Relaxed crystal structures

Sr3In2Ge (Pnma), relaxed in r2SCAN:
{"group": "Pnma", "cell": {"a": 16.224, "b": 4.467, "c": 12.124}, "sites": [["Sr", "4c", 0.081, 0.75, 0.254], ["Sr", "4c", 0.1984, 0.75, 0.8961], ["Sr", "4c", 0.4012, 0.25, 0.0954], ["In", "4c", 0.1995, 0.25, 0.1081], ["In", "4c", 0.0179, 0.25, 0.0718], ["Ge", "4c", 0.2767, 0.75, 0.1967]]}

SrInGe (P4/nmm), relaxed in r2SCAN:
{"group": "P4/nmm", "origin": 1, "cell": {"a": 4.813, "c": 7.375}, "sites": [["In", "2a", 0, 0, 0], ["Ge", "2c", 0, 0.5, 0.2298], ["Sr", "2c", 0, 0.5, 0.6709]]}
